Relaxed structures: Cu(001) on W2C(101) (ζ-Fe2N structure)

The metal film is strained to fit the substrate, and the learned potential PET-MAD placed it. DFT then relaxed the substrate's upper half and the film's two nearest planes, with the rest of the film rigid.

The substrate's slab alone (36 C and 72 W atoms), relaxed in r2SCAN+rVV10:
108
Lattice="-7.0126 6.0644 0 -7.0126 -12.1288 0 0 0 27.273" pbc="T T F"
C -4.879 -8.351 5.5
C -4.879 -2.286 5.5
C -4.879 3.778 5.5
C -8.389 -9.886 5.685
W -6.372 -9.861 5.741
C -8.369 -6.831 5.712
C -8.389 -3.821 5.685
W -6.372 -3.797 5.741
C -8.369 -0.767 5.712
C -1.356 -0.767 5.712
C -8.389 2.243 5.685
W -6.372 2.267 5.741
W -6.339 -6.83 5.763
W -6.339 -0.765 5.763
W -6.339 5.299 5.763
W -10.357 -6.97 6.175
W -10.374 -3.673 6.168
W -3.362 -3.673 6.168
W -10.357 -0.906 6.175
W -3.344 -0.906 6.175
W -3.362 2.391 6.168
W -8.213 -8.363 7.194
W -8.21 -5.322 7.227
W -8.213 -2.298 7.194
W -8.21 0.742 7.227
W -1.197 0.742 7.227
W -8.213 3.766 7.194
C -10.305 -5.315 7.456
C -3.292 -5.315 7.456
C -3.292 0.749 7.456
W -12.389 -5.303 7.699
W -5.376 -5.303 7.699
W -5.376 0.762 7.699
W -5.358 -8.379 7.8
W -5.358 -2.315 7.8
W -5.358 3.75 7.8
W -10.125 -6.82 8.939
W -10.127 -3.803 8.934
W -3.115 -3.803 8.934
W -10.125 -0.756 8.939
W -3.112 -0.756 8.939
W -3.115 2.262 8.934
C -8.67 -8.361 9.224
C -12.187 -6.798 9.216
C -5.175 -6.798 9.216
C -8.67 -2.296 9.224
C -1.658 -2.296 9.224
C -5.175 -0.734 9.216
W -7.198 -9.842 9.523
W -7.24 -6.809 9.477
W -7.198 -3.777 9.523
W -7.24 -0.745 9.477
W -7.198 2.287 9.523
W -7.24 5.319 9.477
W -5.047 -8.366 10.668
W -12 -5.34 10.722
W -4.987 -5.34 10.722
W -5.047 -2.302 10.668
W -4.987 0.725 10.722
W -5.047 3.763 10.668
C -7.087 -11.377 10.94
C -7.087 -5.312 10.94
C -7.087 0.752 10.94
C -10.607 -3.786 11.041
C -3.594 -3.786 11.041
C -3.594 2.278 11.041
W -9.171 -5.315 11.243
W -9.171 0.749 11.243
W -2.158 0.749 11.243
W -9.18 -8.328 11.262
W -9.18 -2.263 11.262
W -2.168 -2.263 11.262
W -7.01 -9.858 12.441
W -7.01 -3.794 12.441
W -7.01 2.271 12.441
W -6.94 -6.757 12.473
W -6.94 -0.693 12.473
W -6.94 5.371 12.473
C -5.539 -8.335 12.693
C -9.015 -6.791 12.741
C -5.539 -2.27 12.693
C -9.015 -0.726 12.741
C -2.002 -0.726 12.741
C -5.539 3.794 12.693
W -11.086 -6.785 12.96
W -4.074 -6.786 12.96
W -4.074 -0.721 12.96
W -11.053 -3.713 13.102
W -4.041 -3.713 13.102
W -4.041 2.352 13.102
W -8.78 -8.517 13.938
W -8.78 -2.452 13.938
W -1.767 -2.452 13.938
W -8.955 -5.2 14.107
W -8.955 0.864 14.107
W -1.942 0.864 14.107
W -12.969 -5.362 14.482
C -10.938 -5.356 14.532
W -5.957 -5.362 14.482
C -3.926 -5.356 14.532
W -5.957 0.703 14.482
C -3.926 0.708 14.532
W -6.188 -8.34 14.584
W -6.187 -2.276 14.584
W -6.187 3.789 14.584
C -7.45 -9.963 14.834
C -7.45 -3.898 14.834
C -7.45 2.166 14.834

The strained film alone (76 Cu atoms), relaxed in r2SCAN+rVV10:
76
Lattice="-7.0126 6.0644 0 -7.0126 -12.1288 0 0 0 27.273" pbc="T T F"
Cu -8.524 -10.645 17.18
Cu -5.572 -8.411 17.18
Cu -8.155 -8.092 17.18
Cu -10.739 -7.773 17.18
Cu -5.203 -5.857 17.18
Cu -7.786 -5.538 17.18
Cu -10.37 -5.219 17.18
Cu -12.954 -4.9 17.18
Cu -2.25 -3.623 17.18
Cu -4.834 -3.304 17.18
Cu -7.417 -2.985 17.18
Cu -10.001 -2.666 17.18
Cu -1.881 -1.07 17.18
Cu -4.465 -0.751 17.18
Cu -7.048 -0.431 17.18
Cu -9.632 -0.112 17.18
Cu -4.096 1.803 17.18
Cu -6.679 2.122 17.18
Cu -6.31 4.676 17.18
Cu -7.048 -9.528 18.838
Cu -9.632 -9.209 18.838
Cu -6.679 -6.974 18.838
Cu -9.262 -6.655 18.838
Cu -11.846 -6.336 18.838
Cu -3.726 -4.74 18.838
Cu -6.31 -4.421 18.838
Cu -8.893 -4.102 18.838
Cu -11.477 -3.783 18.838
Cu -3.357 -2.187 18.838
Cu -5.941 -1.868 18.838
Cu -8.524 -1.548 18.838
Cu -11.108 -1.229 18.838
Cu -0.404 0.047 18.838
Cu -2.988 0.367 18.838
Cu -5.572 0.686 18.838
Cu -8.155 1.005 18.838
Cu -5.202 3.239 18.838
Cu -7.786 3.558 18.838
Cu -8.523 -10.644 20.559
Cu -5.571 -8.41 20.559
Cu -8.154 -8.091 20.559
Cu -10.738 -7.772 20.559
Cu -5.201 -5.857 20.559
Cu -7.785 -5.538 20.559
Cu -10.369 -5.218 20.559
Cu -12.952 -4.899 20.559
Cu -2.249 -3.623 20.559
Cu -4.832 -3.303 20.559
Cu -7.416 -2.984 20.559
Cu -9.999 -2.665 20.559
Cu -1.88 -1.069 20.559
Cu -4.463 -0.75 20.559
Cu -7.047 -0.431 20.559
Cu -9.63 -0.112 20.559
Cu -4.094 1.804 20.559
Cu -6.678 2.123 20.559
Cu -6.309 4.676 20.559
Cu -7.047 -9.527 22.34
Cu -9.63 -9.208 22.34
Cu -6.678 -6.974 22.34
Cu -9.261 -6.655 22.34
Cu -11.845 -6.336 22.34
Cu -3.725 -4.74 22.34
Cu -6.309 -4.421 22.34
Cu -8.892 -4.101 22.34
Cu -11.476 -3.782 22.34
Cu -3.356 -2.186 22.34
Cu -5.939 -1.867 22.34
Cu -8.523 -1.548 22.34
Cu -11.107 -1.229 22.34
Cu -0.403 0.048 22.34
Cu -2.987 0.367 22.34
Cu -5.57 0.686 22.34
Cu -8.154 1.006 22.34
Cu -5.201 3.24 22.34
Cu -7.785 3.559 22.34
